Relaxed structures from a DFT study of the coherent interface of C54 TiSi2(001) with Al-terminated α-Al2O3(0001)

They can include metastable forms and reference structures, such as a clean host or a free molecule. Learned potentials proposed many of the starting structures, and made any amorphous part.

A slab (Al32O48Si30Ti15), relaxed in r2SCAN with the first 125 atoms held:
125
Lattice="9.5153 0 0 4.7153 8.2648 0 0 0 29.5998" pbc="T T F"
Si 6.145 2.04 7.258
Ti 3.835 3.544 7.272
Si 3.854 0.697 7.202
Si 8.531 1.159 7.246
Si 10.802 2.469 7.194
Si 10.966 4.887 7.22
Si 6.12 5.238 7.215
Si 8.42 6.536 7.221
Ti 6.021 7.873 7.245
Ti 8.419 3.755 7.34
Si 3.744 6.116 7.29
Ti 10.965 7.67 7.316
Si 1.352 0.993 9.341
Si 6.092 6.413 9.34
Ti 13.221 7.782 9.289
Si 6.153 0.878 9.392
Si 3.742 2.182 9.352
Si 8.48 2.261 9.441
Ti 6.136 3.628 9.352
Si 8.526 5.132 9.436
Si 10.888 6.275 9.432
Ti 10.841 3.668 9.476
Si 3.796 4.983 9.478
Ti 8.519 7.761 9.481
Si 2.541 0.417 11.396
Si 2.602 2.896 11.434
Si 4.841 6.976 11.399
Si 7.297 0.238 11.514
Ti 4.884 1.555 11.604
Si 7.276 2.721 11.593
Si 9.416 4.338 11.635
Si 5.191 4.45 11.578
Ti 7.34 6.017 11.609
Si 9.942 7.044 11.636
Ti 9.748 1.557 11.697
Ti 12.12 5.623 11.76
Si 3.954 3.453 13.323
Si 7.234 4.268 13.334
Si 6.111 7.765 13.28
Si 8.67 7.944 13.335
Si 10.831 3.57 13.356
Si 13.101 7.573 13.375
Ti 9.403 5.583 14.202
Ti 4.982 5.575 14.335
Ti 2.479 1.513 14.456
Al 9.493 0.009 15.54
Al 2.367 4.149 15.539
Al 4.824 0.017 15.621
Al 7.189 4.073 15.677
O 0.937 1.421 16.054
O 5.489 4.234 16.144
O 3.309 5.537 16.074
O 8.058 5.583 16.087
O 5.534 6.775 16.1
O 10.314 6.764 16.069
O 7.917 0.049 16.246
O 3.127 0.129 16.177
O 5.643 1.426 16.182
O 3.145 2.658 16.162
O 7.965 2.653 16.228
O 10.23 4.234 16.17
Al 4.785 2.755 17.021
Al 9.549 2.753 17.016
Al 7.142 6.902 16.994
Al 11.912 6.875 16.996
Al 7.168 1.369 17.312
Al 2.411 1.376 17.439
Al 4.763 5.503 17.395
Al 9.53 5.511 17.38
O 4.04 1.489 18.331
O 8.833 1.48 18.311
O 6.24 2.766 18.301
O 11.007 2.754 18.291
O 4.03 4.029 18.287
O 8.803 4.05 18.317
O 6.425 5.614 18.276
O 11.178 5.609 18.278
O 8.61 6.901 18.271
O 13.373 6.857 18.308
O 11.144 8.145 18.296
O 6.381 8.154 18.283
Al 4.804 0.004 19.16
Al 2.394 4.136 19.163
Al 7.157 4.128 19.16
Al 4.739 8.262 19.157
Al 9.527 2.745 19.607
Al 4.783 2.751 19.61
Al 7.135 6.882 19.603
Al 11.889 6.886 19.596
O 0.77 1.284 20.488
O 5.524 1.283 20.489
O 7.898 2.849 20.492
O 3.144 2.852 20.489
O 5.669 4.129 20.485
O 10.43 4.12 20.483
O 3.117 5.417 20.482
O 7.877 5.421 20.482
O 5.504 6.979 20.483
O 10.256 6.975 20.484
O 8.027 8.252 20.482
O 12.786 8.253 20.484
Al 2.406 1.377 21.491
Al 7.163 1.376 21.49
Al 4.763 5.51 21.488
Al 9.521 5.509 21.487
Al 0.035 0 21.757
Al 2.389 4.131 21.76
Al 7.146 4.132 21.761
Al 9.505 8.263 21.759
O 1.607 0.099 22.632
O 6.364 0.099 22.63
O 3.91 1.313 22.627
O 8.668 1.313 22.628
O 1.699 2.713 22.634
O 6.455 2.713 22.632
O 3.964 4.234 22.631
O 8.722 4.233 22.628
O 6.268 5.446 22.629
O 11.025 5.445 22.628
O 4.058 6.845 22.627
O 8.815 6.845 22.63
Al 4.773 2.758 22.774
Al 9.532 2.757 22.769
Al 7.133 6.889 22.77
Al 11.891 6.888 22.765

A slab (Al32O48Si32Ti16), relaxed in r2SCAN with the first 128 atoms held:
128
Lattice="9.5153 0 0 4.7153 8.2648 0 0 0 29.5998" pbc="T T F"
Si 6.924 2.902 7.122
Ti 4.577 4.434 7.108
Ti 2.212 0.301 7.129
Ti 6.97 0.301 7.129
Si 4.598 1.608 7.078
Si 9.356 1.608 7.078
Si 2.167 2.902 7.122
Ti 9.335 4.434 7.108
Si 6.989 5.962 7.119
Si 11.747 5.962 7.119
Si 4.542 7.268 7.076
Si 9.3 7.268 7.076
Si 4.619 2.994 9.167
Si 9.376 2.994 9.167
Ti 6.95 4.432 9.176
Ti 11.708 4.432 9.176
Si 4.518 5.877 9.163
Si 9.276 5.877 9.163
Ti 4.592 0.302 9.301
Ti 9.349 0.302 9.301
Si 2.246 1.691 9.29
Si 7.004 1.691 9.29
Si 6.896 7.179 9.286
Si 11.653 7.179 9.286
Si 3.393 3.543 11.217
Si 8.151 3.543 11.217
Si 5.741 5.325 11.198
Si 10.499 5.325 11.198
Si 3.412 0.943 11.451
Si 8.17 0.943 11.451
Ti 5.766 2.473 11.49
Ti 10.524 2.473 11.49
Ti 8.127 6.401 11.486
Ti 12.885 6.401 11.486
Si 5.731 7.927 11.454
Si 10.488 7.927 11.454
Si 4.575 4.443 13.096
Si 9.333 4.443 13.096
Si 6.946 4.437 13.176
Si 11.704 4.437 13.176
Si 1.094 0.973 13.452
Si 5.852 0.973 13.452
Si 8.078 7.913 13.461
Si 12.836 7.913 13.461
Ti 5.737 6.64 13.747
Ti 10.494 6.64 13.747
Ti 3.406 2.263 13.763
Ti 8.164 2.263 13.763
Al 7.158 4.215 15.642
Al 11.916 4.215 15.642
Al 4.786 0.087 15.692
Al 9.544 0.087 15.692
O 3.29 2.687 15.889
O 8.048 2.687 15.889
O 5.641 6.84 15.904
O 10.398 6.84 15.904
O 5.543 4.207 16.246
O 10.3 4.207 16.246
O 3.291 5.585 16.203
O 8.048 5.585 16.203
O 3.176 0.088 16.294
O 7.933 0.088 16.294
O 0.93 1.447 16.253
O 5.687 1.447 16.253
Al 4.792 2.785 17.028
Al 9.55 2.785 17.028
Al 7.153 6.898 17.031
Al 11.911 6.898 17.031
Al 4.746 5.487 17.346
Al 9.504 5.487 17.346
Al 2.383 1.356 17.397
Al 7.14 1.356 17.397
O 4.017 1.518 18.315
O 8.775 1.518 18.315
O 6.259 2.76 18.324
O 11.017 2.76 18.324
O 4 4.022 18.285
O 8.758 4.022 18.285
O 6.375 5.646 18.296
O 11.132 5.646 18.296
O 8.618 6.883 18.315
O 13.376 6.883 18.315
O 6.356 8.149 18.307
O 11.113 8.149 18.307
Al 0.005 0.01 19.174
Al 4.763 0.01 19.174
Al 2.368 4.151 19.165
Al 7.126 4.151 19.165
Al 4.749 2.761 19.617
Al 9.507 2.761 19.617
Al 7.102 6.893 19.616
Al 11.86 6.893 19.616
O 3.283 0.003 20.491
O 8.041 0.003 20.491
O 5.493 1.293 20.492
O 10.25 1.293 20.492
O 3.122 2.864 20.51
O 7.88 2.864 20.51
O 5.64 4.139 20.488
O 10.398 4.139 20.488
O 7.849 5.426 20.485
O 12.607 5.426 20.485
O 5.477 6.993 20.512
O 10.235 6.993 20.512
Al 2.377 1.39 21.5
Al 7.135 1.39 21.5
Al 4.734 5.523 21.498
Al 9.492 5.523 21.498
Al 4.762 0.01 21.773
Al 9.519 0.01 21.773
Al 7.118 4.143 21.768
Al 11.876 4.143 21.768
O 1.577 0.116 22.646
O 6.335 0.116 22.646
O 3.88 1.325 22.639
O 8.638 1.325 22.639
O 1.665 2.726 22.637
O 6.423 2.726 22.637
O 3.934 4.249 22.642
O 8.691 4.249 22.642
O 6.239 5.457 22.638
O 10.996 5.457 22.638
O 4.023 6.857 22.639
O 8.78 6.857 22.639
Al 4.74 2.771 22.778
Al 9.498 2.771 22.778
Al 7.098 6.903 22.782
Al 11.856 6.903 22.782

A slab (Al32O48Si34Ti17), relaxed in r2SCAN with the first 131 atoms held:
131
Lattice="9.5153 0 0 4.7153 8.2648 0 0 0 29.5998" pbc="T T F"
Si 5.169 0.402 6.452
Ti 2.852 1.936 6.468
Si 9.872 0.785 6.412
Si 9.973 3.308 6.441
Si 2.779 4.523 6.441
Si 7.506 4.902 6.433
Si 7.613 7.406 6.419
Ti 7.487 2.118 6.476
Si 5.187 3.655 6.452
Ti 9.996 6.073 6.471
Ti 5.11 6.256 6.464
Si 12.317 7.804 6.458
Ti 5.195 2.025 8.485
Ti 12.289 6.162 8.469
Si 2.773 0.584 8.591
Si 7.514 0.663 8.62
Ti 9.93 2.026 8.645
Si 2.821 3.394 8.597
Si 7.612 3.478 8.605
Si 9.879 4.716 8.62
Si 5.137 4.802 8.59
Si 9.958 7.532 8.599
Si 5.196 7.599 8.604
Ti 7.546 6.158 8.653
Si 3.966 5.557 10.649
Si 3.983 2.635 10.665
Ti 6.365 4.094 10.747
Si 11.098 6.819 10.703
Ti 8.719 8.203 10.734
Ti 8.776 0.026 10.761
Si 1.667 1.362 10.782
Si 6.412 1.421 10.772
Si 8.687 2.69 10.786
Ti 11.131 4.095 10.778
Si 8.808 5.514 10.809
Si 6.292 6.795 10.77
Ti 3.915 4.09 12.683
Si 13.396 6.919 12.792
Ti 11.009 8.218 12.846
Si 3.973 1.378 12.859
Si 1.646 2.618 12.931
Ti 8.798 4.064 12.892
Si 6.397 5.408 12.948
Si 8.658 6.879 12.939
Ti 6.337 8.152 12.861
Si 6.143 2.809 13.014
Si 11.214 5.505 12.993
Si 8.982 1.35 13.088
Ti 4.591 5.599 14.692
Si 7.106 1.394 14.811
Si 9.462 5.482 14.873
Al 4.624 0.127 15.225
Al 7.058 4.213 15.223
Al 9.537 0.113 15.342
Al 2.377 4.036 15.27
O 7.784 2.639 16.01
O 10.151 6.767 15.971
O 3.094 0.07 16.116
O 7.806 0.168 16.107
O 5.645 1.435 16.106
O 5.474 4.297 16.15
O 10.183 4.297 16.105
O 8.017 5.547 16.139
O 10.314 1.45 16.175
O 3.122 2.731 16.177
O 3.174 5.539 16.164
O 5.415 6.871 16.16
Al 11.794 6.912 16.939
Al 4.708 2.827 16.967
Al 9.458 2.776 16.965
Al 7.07 6.955 16.971
Al 2.342 1.422 17.223
Al 7.054 1.406 17.493
Al 9.415 5.534 17.522
Al 4.689 5.567 17.45
O 11.039 8.168 18.241
O 3.987 1.531 18.264
O 8.696 1.532 18.293
O 6.167 2.804 18.281
O 10.897 2.816 18.263
O 8.683 4.039 18.257
O 3.981 4.088 18.311
O 6.345 5.666 18.287
O 11.073 5.664 18.275
O 8.53 6.921 18.3
O 13.256 6.951 18.271
O 6.334 8.204 18.273
Al 4.686 0.062 19.128
Al 9.49 0.053 19.111
Al 11.827 4.158 19.113
Al 7.054 4.179 19.152
Al 4.678 2.791 19.577
Al 9.457 2.79 19.58
Al 7.044 6.94 19.581
Al 11.807 6.928 19.584
O 3.229 0.039 20.465
O 7.976 0.041 20.457
O 5.441 1.329 20.453
O 10.193 1.326 20.453
O 3.049 2.892 20.459
O 7.818 2.897 20.469
O 5.586 4.164 20.469
O 10.334 4.175 20.455
O 7.795 5.463 20.461
O 12.548 5.462 20.455
O 5.409 7.025 20.456
O 10.174 7.027 20.465
Al 2.318 1.423 21.461
Al 7.077 1.424 21.469
Al 4.675 5.555 21.465
Al 9.434 5.557 21.471
Al 4.704 0.045 21.733
Al 9.457 0.045 21.723
Al 7.061 4.178 21.744
Al 11.816 4.179 21.724
O 1.517 0.147 22.599
O 6.276 0.148 22.609
O 3.824 1.362 22.6
O 8.583 1.359 22.602
O 1.61 2.76 22.598
O 6.369 2.759 22.612
O 3.874 4.279 22.602
O 8.635 4.28 22.614
O 6.18 5.495 22.605
O 10.939 5.491 22.603
O 3.968 6.893 22.6
O 8.726 6.893 22.609
Al 4.686 2.806 22.748
Al 9.444 2.804 22.748
Al 7.044 6.939 22.75
Al 11.802 6.937 22.741

A slab (Al32O48Si40Ti20), relaxed in r2SCAN with the first 140 atoms held:
140
Lattice="9.5153 0 0 4.7153 8.2648 0 0 0 29.5998" pbc="T T F"
Si 5.644 1.077 4.684
Ti 3.257 2.401 4.727
Si 0.952 0.69 4.739
Si 5.78 3.557 4.683
Si 10.469 3.936 4.705
Si 8.059 4.841 4.743
Si 3.233 5.235 4.672
Ti 5.753 6.364 4.748
Ti 10.363 6.542 4.733
Si 12.876 7.718 4.699
Si 8.063 8.056 4.72
Ti 8.163 2.24 4.772
Ti 10.459 2.32 6.776
Si 3.364 3.77 6.832
Ti 8.058 6.463 6.801
Si 8.05 0.868 6.889
Si 3.317 0.958 6.864
Ti 5.72 2.324 6.919
Si 8.109 3.683 6.895
Si 5.651 5.013 6.88
Si 10.398 5.097 6.851
Ti 12.81 6.453 6.921
Si 5.715 7.814 6.888
Si 10.473 7.903 6.864
Ti 9.302 0.221 9.046
Ti 4.525 0.268 9.024
Si 2.146 1.622 8.95
Si 4.437 3.023 8.991
Si 9.285 2.969 8.999
Ti 6.887 4.376 9.033
Ti 11.64 4.428 8.96
Si 4.58 5.794 9.024
Si 9.28 5.806 8.988
Si 6.844 7.126 9.032
Si 11.578 7.169 9.048
Si 6.939 1.617 9.051
Si 2.318 2.971 10.949
Si 9.097 1.614 11.092
Si 4.558 1.782 11.122
Ti 9.233 4.378 11.134
Si 11.664 5.813 11.093
Ti 2.244 0.323 11.239
Si 6.832 2.943 11.182
Ti 4.514 4.403 11.212
Si 6.889 5.869 11.174
Si 9.192 7.018 11.184
Si 4.575 7.109 11.245
Ti 6.822 0.251 11.285
Si 10.538 2.378 12.824
Si 4.436 0.346 13.054
Si 2.605 4.396 13.103
Si 6.516 4.395 13.118
Ti 10.655 6.496 13.342
Si 12.964 7.754 13.312
Ti 8.078 2.316 13.375
Si 4.494 2.988 13.446
Si 5.931 7.523 13.352
Si 9.245 4.455 13.661
Ti 4.687 5.508 14.541
Ti 2.517 1.305 14.557
Al 0.018 0.009 15.558
Al 7.191 4.145 15.568
Al 11.879 4.15 15.606
Al 9.561 8.261 15.576
O 10.382 6.778 16.002
O 3.141 0.066 16.137
O 0.96 1.394 16.139
O 7.963 2.634 16.051
O 7.937 0.043 16.239
O 5.636 1.41 16.187
O 3.136 2.63 16.152
O 5.495 4.231 16.174
O 10.277 4.155 16.232
O 3.311 5.517 16.185
O 7.997 5.548 16.203
O 5.488 6.76 16.171
Al 4.786 2.748 17.028
Al 9.524 2.738 17.023
Al 7.129 6.871 17.028
Al 11.903 6.893 17.031
Al 7.154 1.363 17.294
Al 9.512 5.492 17.299
Al 2.392 1.375 17.477
Al 4.765 5.502 17.481
O 4.033 1.479 18.327
O 8.804 1.482 18.289
O 10.999 2.735 18.34
O 6.246 2.759 18.285
O 4.019 4.01 18.311
O 8.784 4.016 18.3
O 6.398 5.616 18.346
O 11.155 5.615 18.282
O 8.613 6.898 18.272
O 13.357 6.865 18.35
O 6.381 8.146 18.303
O 11.141 8.151 18.297
Al 0.013 0.005 19.175
Al 2.368 4.138 19.176
Al 7.155 4.118 19.163
Al 9.511 8.254 19.16
Al 4.768 2.744 19.624
Al 9.518 2.75 19.613
Al 7.128 6.874 19.626
Al 11.876 6.884 19.615
O 0.748 1.279 20.494
O 5.513 1.279 20.492
O 3.134 2.845 20.508
O 7.889 2.843 20.497
O 5.658 4.117 20.498
O 10.415 4.122 20.496
O 3.103 5.411 20.495
O 7.875 5.412 20.495
O 5.494 6.98 20.509
O 10.246 6.976 20.496
O 8.016 8.249 20.493
O 12.772 8.256 20.498
Al 2.393 1.374 21.503
Al 7.152 1.373 21.5
Al 4.751 5.507 21.504
Al 9.51 5.505 21.501
Al 2.378 4.127 21.774
Al 7.136 4.128 21.769
Al 4.736 8.26 21.774
Al 9.493 8.26 21.766
O 1.595 0.099 22.646
O 6.351 0.097 22.64
O 3.899 1.31 22.637
O 8.655 1.31 22.641
O 1.684 2.71 22.644
O 6.444 2.709 22.64
O 3.952 4.232 22.646
O 8.709 4.229 22.642
O 6.257 5.442 22.64
O 11.013 5.443 22.641
O 4.042 6.842 22.643
O 8.802 6.843 22.64
Al 4.762 2.755 22.779
Al 9.518 2.754 22.787
Al 7.12 6.888 22.782
Al 11.875 6.887 22.785

A slab (Al32O48Si30Ti15), relaxed in r2SCAN with the first 125 atoms held:
125
Lattice="9.5153 0 0 4.7153 8.2648 0 0 0 29.5998" pbc="T T F"
Si 5.886 2.4 7.255
Ti 3.501 3.689 7.381
Si 8.453 0.661 7.26
Si 3.608 1.104 7.345
Si 1.237 2.006 7.293
Ti 8.449 3.508 7.348
Si 6.055 4.821 7.274
Si 10.721 5.192 7.309
Si 13.028 6.499 7.276
Ti 6.055 7.626 7.35
Si 8.354 6.072 7.371
Ti 10.62 7.813 7.354
Si 1.248 0.832 9.423
Si 5.947 0.937 9.441
Si 8.338 2.118 9.416
Ti 10.742 3.586 9.411
Ti 8.335 7.722 9.377
Si 3.593 2.245 9.549
Ti 5.955 3.609 9.53
Si 3.573 5.075 9.472
Si 5.983 6.23 9.451
Si 10.737 6.343 9.467
Ti 13.127 7.718 9.527
Si 8.423 4.938 9.575
Si 7.139 0.308 11.473
Si 7.189 2.817 11.515
Si 9.47 6.876 11.502
Si 2.376 0.171 11.55
Si 2.272 2.628 11.574
Si 4.759 4.597 11.55
Si 5.039 7.066 11.638
Ti 9.475 1.475 11.656
Si 9.837 4.358 11.709
Ti 4.804 1.494 11.826
Ti 7.197 5.578 11.837
Ti 11.971 5.822 11.783
Si 3.388 3.655 13.279
Si 8.54 3.407 13.368
Si 5.864 3.47 13.428
Si 8.202 7.611 13.414
Si 10.783 7.65 13.364
Si 13.308 7.838 13.405
Ti 9.429 5.61 14.349
Ti 4.711 5.609 14.375
Ti 7.16 1.453 14.455
Al 4.707 0.018 15.541
Al 7.097 4.124 15.509
Al 0.03 0.031 15.61
Al 2.441 4.075 15.56
O 10.246 4.223 16.018
O 5.659 1.424 16.082
O 8.031 5.528 16.083
O 3.271 5.578 16.07
O 5.528 6.772 16.084
O 10.236 6.78 16.126
O 7.851 0.124 16.189
O 0.866 1.423 16.176
O 7.874 2.647 16.166
O 3.172 2.679 16.243
O 5.458 4.256 16.198
O 3.129 0.058 16.252
Al 4.762 2.761 17.029
Al 9.528 2.769 16.984
Al 7.13 6.885 17.013
Al 11.863 6.898 16.987
Al 2.382 1.38 17.312
Al 7.146 1.381 17.443
Al 4.748 5.51 17.42
Al 9.505 5.517 17.383
O 4.047 1.488 18.317
O 8.778 1.493 18.328
O 6.226 2.76 18.299
O 10.97 2.776 18.287
O 8.778 4.038 18.255
O 4.025 4.054 18.33
O 6.399 5.617 18.291
O 11.158 5.608 18.26
O 8.588 6.861 18.311
O 13.34 6.899 18.272
O 6.361 8.15 18.299
O 11.116 8.155 18.293
Al 0.021 0.01 19.159
Al 4.757 0.003 19.156
Al 2.372 4.13 19.153
Al 7.139 4.139 19.157
Al 9.523 2.749 19.594
Al 4.749 2.751 19.614
Al 7.108 6.891 19.604
Al 11.867 6.888 19.6
O 0.746 1.287 20.487
O 5.504 1.288 20.491
O 3.116 2.852 20.491
O 7.884 2.859 20.478
O 5.651 4.126 20.487
O 10.403 4.131 20.476
O 7.856 5.419 20.479
O 12.609 5.426 20.479
O 5.474 6.98 20.486
O 10.238 6.981 20.482
O 8.006 8.257 20.487
O 12.763 8.256 20.481
Al 2.383 1.381 21.491
Al 7.142 1.381 21.487
Al 4.741 5.513 21.488
Al 9.498 5.513 21.485
Al 0.01 0.001 21.758
Al 4.77 0.003 21.759
Al 2.366 4.135 21.755
Al 7.125 4.137 21.756
O 1.584 0.103 22.631
O 6.344 0.103 22.631
O 3.889 1.318 22.629
O 8.645 1.318 22.623
O 1.675 2.718 22.63
O 6.437 2.718 22.629
O 3.941 4.237 22.626
O 8.699 4.238 22.627
O 11.002 5.448 22.625
O 6.247 5.451 22.628
O 4.034 6.849 22.63
O 8.793 6.849 22.627
Al 4.754 2.762 22.768
Al 9.508 2.762 22.767
Al 7.111 6.894 22.773
Al 11.867 6.891 22.767

A slab (Al32O48Si30Ti15), relaxed in r2SCAN with the first 125 atoms held:
125
Lattice="9.5153 0 0 4.7153 8.2648 0 0 0 29.5998" pbc="T T F"
Si 6.907 3.226 7.147
Ti 4.5 4.548 7.176
Si 9.429 1.582 7.108
Si 4.605 1.928 7.117
Si 2.23 2.843 7.149
Si 7.036 5.68 7.126
Si 9.319 7.002 7.099
Si 4.469 7.38 7.087
Ti 2.291 0.24 7.156
Ti 6.904 0.437 7.165
Ti 9.426 4.371 7.158
Si 11.703 6.098 7.153
Ti 4.607 0.33 9.196
Ti 11.72 4.467 9.208
Si 9.352 5.866 9.242
Ti 9.344 0.334 9.344
Si 2.254 1.696 9.3
Si 7.019 1.773 9.325
Si 9.336 3.001 9.28
Si 4.588 3.059 9.264
Si 4.579 5.932 9.253
Si 6.896 7.168 9.279
Si 11.636 7.249 9.315
Ti 6.975 4.475 9.389
Si 3.472 1.034 11.376
Si 8.151 1.04 11.446
Si 3.551 3.734 11.429
Si 10.433 5.23 11.386
Ti 8.044 6.44 11.433
Ti 12.871 6.491 11.432
Ti 5.819 2.476 11.494
Ti 10.609 2.482 11.485
Si 8.383 3.765 11.508
Si 5.57 5.203 11.46
Si 10.425 7.763 11.487
Si 5.754 7.907 11.465
Si 11.803 4.584 13.143
Si 6.936 4.45 13.178
Si 5.769 0.884 13.422
Si 12.712 7.969 13.43
Si 7.989 8.056 13.404
Si 1.038 0.99 13.462
Ti 3.403 2.32 13.703
Ti 5.719 6.657 13.747
Ti 8.108 2.246 13.771
Al 7.161 4.245 15.633
Al 11.917 4.276 15.593
Al 4.835 0.014 15.723
Al 9.533 0.095 15.732
O 3.33 2.748 15.757
O 8.085 2.725 15.79
O 5.649 6.856 15.866
O 5.703 1.431 16.244
O 0.945 1.458 16.238
O 5.541 4.219 16.218
O 10.315 4.216 16.21
O 3.309 5.61 16.204
O 8.046 5.6 16.193
O 10.349 6.834 16.195
O 3.184 0.098 16.253
O 7.917 0.093 16.297
Al 4.792 2.781 16.981
Al 9.563 2.812 17.003
Al 7.166 6.904 17.023
Al 11.913 6.892 17.069
Al 9.543 5.542 17.303
Al 2.376 1.336 17.408
Al 7.12 1.329 17.444
Al 4.744 5.478 17.358
O 4.018 1.517 18.287
O 8.779 1.523 18.294
O 6.263 2.766 18.304
O 11.025 2.758 18.308
O 4.003 4.01 18.265
O 8.769 4.031 18.256
O 6.372 5.646 18.282
O 11.159 5.631 18.342
O 8.593 6.896 18.338
O 13.391 6.887 18.318
O 6.349 8.148 18.29
O 11.139 8.162 18.376
Al 7.141 4.157 19.147
Al 0.008 0.013 19.181
Al 4.763 0.008 19.183
Al 2.375 4.145 19.166
Al 4.756 2.765 19.6
Al 9.512 2.768 19.601
Al 7.112 6.891 19.612
Al 11.861 6.884 19.639
O 3.284 0.009 20.492
O 8.053 0.001 20.5
O 0.74 1.296 20.481
O 5.49 1.3 20.491
O 3.13 2.864 20.499
O 7.885 2.863 20.491
O 5.646 4.141 20.474
O 10.403 4.133 20.492
O 3.107 5.424 20.499
O 7.855 5.422 20.479
O 5.488 6.995 20.509
O 10.235 6.992 20.528
Al 2.383 1.392 21.496
Al 7.141 1.392 21.495
Al 4.742 5.522 21.499
Al 9.497 5.522 21.5
Al 0.009 0.011 21.775
Al 4.765 0.01 21.779
Al 2.37 4.145 21.769
Al 7.124 4.144 21.753
O 1.582 0.119 22.644
O 6.342 0.118 22.646
O 3.885 1.325 22.641
O 8.645 1.33 22.635
O 1.675 2.726 22.633
O 6.432 2.728 22.626
O 3.944 4.246 22.642
O 8.695 4.249 22.634
O 6.246 5.455 22.63
O 11.003 5.456 22.642
O 4.031 6.858 22.645
O 8.782 6.857 22.643
Al 4.75 2.769 22.771
Al 9.508 2.775 22.768
Al 7.1 6.904 22.781
Al 11.863 6.903 22.788

A slab (Al32O48Si30Ti15), relaxed in r2SCAN with the first 125 atoms held:
125
Lattice="9.5153 0 0 4.7153 8.2648 0 0 0 29.5998" pbc="T T F"
Si 5.899 2.44 7.232
Ti 3.495 3.746 7.342
Si 8.481 0.724 7.216
Si 13.041 6.552 7.228
Si 3.623 1.141 7.261
Si 1.234 2.019 7.348
Ti 8.443 3.541 7.337
Si 6.035 4.872 7.25
Si 10.729 5.241 7.295
Si 8.345 6.101 7.336
Ti 6.088 7.684 7.338
Ti 10.625 7.847 7.295
Ti 8.313 7.766 9.326
Si 5.968 0.989 9.359
Si 8.391 2.158 9.415
Si 3.569 2.277 9.44
Ti 10.743 3.633 9.396
Si 3.599 5.14 9.429
Si 5.989 6.273 9.429
Si 10.642 6.44 9.447
Si 1.265 0.828 9.508
Ti 5.946 3.649 9.502
Si 8.392 4.964 9.539
Ti 13.111 7.768 9.47
Si 7.128 0.394 11.427
Si 7.241 2.877 11.473
Si 4.858 6.918 11.498
Si 2.577 0.311 11.551
Ti 4.878 1.657 11.642
Si 2.392 2.76 11.605
Si 4.503 4.356 11.625
Si 9.809 4.422 11.632
Si 9.302 6.95 11.557
Ti 9.516 1.483 11.733
Ti 11.92 6.001 11.657
Ti 7.103 5.59 11.768
Si 6.163 7.638 13.335
Si 10.466 7.894 13.299
Si 5.87 3.546 13.38
Si 8.553 3.461 13.354
Si 11.941 4.264 13.365
Si 13.07 7.817 13.358
Ti 4.61 5.628 14.302
Ti 9.748 5.553 14.295
Ti 7.125 1.529 14.464
Al 0.073 0.03 15.544
Al 7.12 4.154 15.521
Al 9.48 8.247 15.575
Al 2.397 4.057 15.698
O 8.045 5.556 16.048
O 5.684 1.413 16.093
O 10.212 4.221 16.138
O 3.285 5.558 16.101
O 10.3 6.747 16.111
O 5.492 6.767 16.132
O 3.144 0.028 16.154
O 7.888 0.128 16.171
O 0.867 1.43 16.176
O 3.204 2.647 16.224
O 7.874 2.656 16.164
O 5.472 4.242 16.178
Al 9.519 2.747 17.02
Al 4.783 2.758 17.026
Al 7.136 6.878 16.979
Al 11.907 6.9 16.999
Al 2.4 1.361 17.285
Al 7.161 1.372 17.441
Al 4.766 5.511 17.407
Al 9.512 5.499 17.387
O 4.062 1.467 18.299
O 8.788 1.487 18.332
O 6.237 2.75 18.3
O 10.989 2.763 18.293
O 4.038 4.043 18.322
O 8.775 4.028 18.284
O 6.419 5.607 18.285
O 11.175 5.603 18.278
O 8.608 6.864 18.287
O 13.352 6.893 18.288
O 6.391 8.146 18.277
O 11.133 8.148 18.283
Al 0.045 0.002 19.152
Al 2.387 4.12 19.161
Al 7.145 4.132 19.165
Al 9.49 8.258 19.154
Al 4.762 2.739 19.609
Al 9.534 2.747 19.607
Al 7.128 6.881 19.588
Al 11.887 6.875 19.605
O 0.761 1.278 20.482
O 5.519 1.278 20.485
O 3.133 2.842 20.49
O 7.896 2.849 20.489
O 5.665 4.116 20.486
O 10.42 4.123 20.485
O 3.112 5.414 20.485
O 7.871 5.415 20.481
O 5.495 6.974 20.475
O 10.253 6.973 20.48
O 8.023 8.247 20.479
O 12.777 8.249 20.483
Al 2.399 1.371 21.486
Al 7.158 1.372 21.49
Al 4.757 5.504 21.486
Al 9.514 5.506 21.488
Al 2.382 4.127 21.761
Al 7.141 4.126 21.761
Al 4.741 8.259 21.753
Al 9.501 8.259 21.755
O 1.6 0.095 22.624
O 6.359 0.094 22.63
O 3.904 1.308 22.624
O 8.663 1.309 22.625
O 1.691 2.708 22.63
O 6.45 2.708 22.633
O 3.958 4.228 22.629
O 8.715 4.23 22.631
O 6.261 5.442 22.626
O 11.019 5.442 22.629
O 4.053 6.841 22.626
O 8.809 6.841 22.626
Al 4.768 2.752 22.771
Al 9.524 2.753 22.774
Al 7.127 6.885 22.761
Al 11.886 6.885 22.768
